Relaxed structures: MgY2C2

Films of MgY2C2 with (11-20) faces were cut to different thicknesses. Each has the bulk's composition, and bare surfaces. Indices refer to the conventional cell of the ordered crystal (P-6m2). The in-plane lattice was held at the bulk's, and all atoms relaxed.

MgY2C2 (P-6m2), relaxed in PBEsol (VASP):
{"group": "P-6m2", "cell": {"a": 3.737, "c": 7.395}, "sites": [["C", "1d", "1/3", "2/3", 0.5], ["C", "1e", "2/3", "1/3", 0], ["Mg", "1f", "2/3", "1/3", 0.5], ["Y", "2h", "1/3", "2/3", 0.1826]]}

The (11-20) surface of MgY2C2 (P-6m2), 3.7 Å film, relaxed in PBEsol (VASP):
10
Lattice="7.3947 0 0 0 6.4729 0 0 0 14.8685" pbc="T T F"
Mg 3.697 4.738 5.896
Y 1.72 1.514 6.79
Y 5.674 1.514 6.79
C 0 3.134 7.427
C 3.697 3.125 7.441
C 0 6.371 7.442
C 3.697 6.362 7.428
Y 1.72 4.75 8.079
Y 5.674 4.75 8.079
Mg 3.697 1.501 8.972

The (11-20) surface of MgY2C2 (P-6m2), 5.6 Å film, relaxed in PBEsol (VASP):
15
Lattice="7.3947 0 0 0 6.4729 0 0 0 16.737" pbc="T T F"
C 3.697 0.86 6.513
Y 1.446 1.122 6.531
Y 5.949 1.122 6.531
Mg 3.697 5.278 6.623
C 0 5.737 6.781
Mg 3.697 1.964 8.369
C 0 2.288 8.369
C 3.697 4.074 8.369
Y 1.336 4.372 8.369
Y 6.058 4.372 8.369
C 0 5.737 9.956
Mg 3.697 5.278 10.114
C 3.697 0.86 10.224
Y 1.446 1.122 10.206
Y 5.949 1.122 10.206

The (11-20) surface of MgY2C2 (P-6m2), 7.5 Å film, relaxed in PBEsol (VASP):
20
Lattice="7.3947 0 0 0 6.4729 0 0 0 18.6055" pbc="T T F"
Y 1.469 1.154 6.548
Y 5.926 1.154 6.548
Mg 3.697 5.233 6.493
C 3.697 0.797 6.768
C 0 5.782 6.844
C 0 2.335 8.199
C 3.697 4.057 8.2
Y 1.354 4.393 8.354
Y 6.041 4.393 8.354
Mg 3.697 1.987 8.531
Mg 3.697 5.224 10.075
Y 1.354 1.157 10.252
Y 6.041 1.157 10.252
C 3.697 0.821 10.406
C 0 5.571 10.407
C 0 2.545 11.761
C 3.697 4.034 11.838
Mg 3.697 1.997 12.112
Y 1.469 4.39 12.058
Y 5.926 4.39 12.058
